Relaxed crystal structures

CsNiO2F (Cmcm), relaxed in r2SCAN+U:
{"group": "Cmcm", "cell": {"a": 6.24, "b": 11.052, "c": 4.995}, "sites": [["Cs", "4c", 0, 0.6706, 0.25], ["Ni", "4a", 0, 0, 0], ["F", "4c", 0, 0.1538, 0.25], ["O", "8g", 0.1917, 0.9458, 0.25]]}

CsNiO2F (Ama2), relaxed in r2SCAN+U:
{"group": "Ama2", "cell": {"a": 4.839, "b": 11.002, "c": 6.269}, "sites": [["Cs", "4b", 0.25, 0.671, 0], ["Ni", "4a", 0, 0, 0.9889], ["O", "4b", 0.25, 0.1266, -0.0033], ["O", "4b", 0.25, 0.9382, 0.8078], ["F", "4b", 0.25, 0.9322, 0.2032]]}

Ni4O(OH)4F2 (P4/mbm), relaxed in r2SCAN+U:
{"group": "P4/mbm", "cell": {"a": 9.984, "c": 3.068}, "sites": [["Ni", "4g", 0.1541, 0.6541, 0], ["Ni", "4h", 0.3964, 0.8964, 0.5], ["O", "2d", 0, 0.5, 0], ["O", "8j", 0.2358, 0.5489, 0.5], ["H", "8j", 0.3274, 0.5206, 0.5], ["F", "4g", 0.2987, 0.7987, 0]]}

Ni5O2(OH)4F2 (P2/m), relaxed in r2SCAN+U:
{"group": "P2/m", "cell": {"a": 9.554, "b": 3.044, "c": 10.241, "beta": 101.04}, "sites": [["Ni", "1a", 0, 0, 0], ["Ni", "1h", 0.5, 0.5, 0.5], ["Ni", "2m", 0.253, 0, 0.6984], ["Ni", "2m", 0.2592, 0, 0.2067], ["Ni", "2n", 0.258, 0.5, 0.9538], ["Ni", "2n", 1.0046, 0.5, 0.2536], ["O", "2m", 0.1259, 0, 0.8507], ["O", "2n", 0.1307, 0.5, 0.103], ["O", "2n", 0.3651, 0.5, 0.7976], ["O", "2n", 0.8698, 0.5, 0.3872], ["O", "2m", 0.3675, 0, 0.0592], ["O", "2m", 0.1318, 0, 0.338], ["F", "2m", 0.379, 0, 0.5471], ["F", "2n", 0.3867, 0.5, 0.3114], ["H", "2n", 0.4641, 0.5, 0.7892], ["H", "2m", 0.4701, 0, 0.0823], ["H", "2m", 0.1936, 0, 0.4244], ["H", "2n", 0.9032, 0.5, 0.482]]}

SrNiO3 (P63cm), relaxed in r2SCAN+U:
{"group": "P6_3cm", "cell": {"a": 9.294, "c": 4.827}, "sites": [["Sr", "6c", 0.3343, 0, 0.75], ["Ni", "2a", 0, 0, 0.1026], ["Ni", "4b", "1/3", "2/3", 0.9126], ["O", "6c", 0.153, 0, 0.3557], ["O", "12d", 0.4865, 0.6673, 0.1599]]}

SrNiO3 (Pnma), relaxed in r2SCAN+U:
{"group": "Pnma", "cell": {"a": 4.83, "b": 5.404, "c": 9.227}, "sites": [["Sr", "4c", 0.7474, 0.25, 0.5842], ["Ni", "4c", 0.0949, 0.25, 0.2501], ["O", "4c", 0.3485, 0.25, 0.4039], ["O", "8d", 0.3475, 0.4776, 0.1729]]}

CaNiO3 (Pnma), relaxed in r2SCAN+U:
{"group": "Pnma", "cell": {"a": 4.846, "b": 5.22, "c": 8.696}, "sites": [["Ca", "4c", 0.7523, 0.25, 0.5842], ["Ni", "4c", 0.1223, 0.25, 0.2504], ["O", "4c", 0.3782, 0.25, 0.4124], ["O", "8d", 0.3769, 0.484, 0.1693]]}

SrNiO3 (R-3m), relaxed in r2SCAN+U:
{"group": "R-3m", "cell": {"a": 5.397, "c": 20.65}, "sites": [["Sr", "3a", 0, 0, 0], ["Sr", "6c", 0, 0, 0.2283], ["Ni", "3b", 0, 0, 0.5], ["Ni", "6c", 0, 0, 0.3839], ["O", "9e", 0.5, 0, 0], ["O", "18h", 0.1818, 0.8182, 0.1085]]}
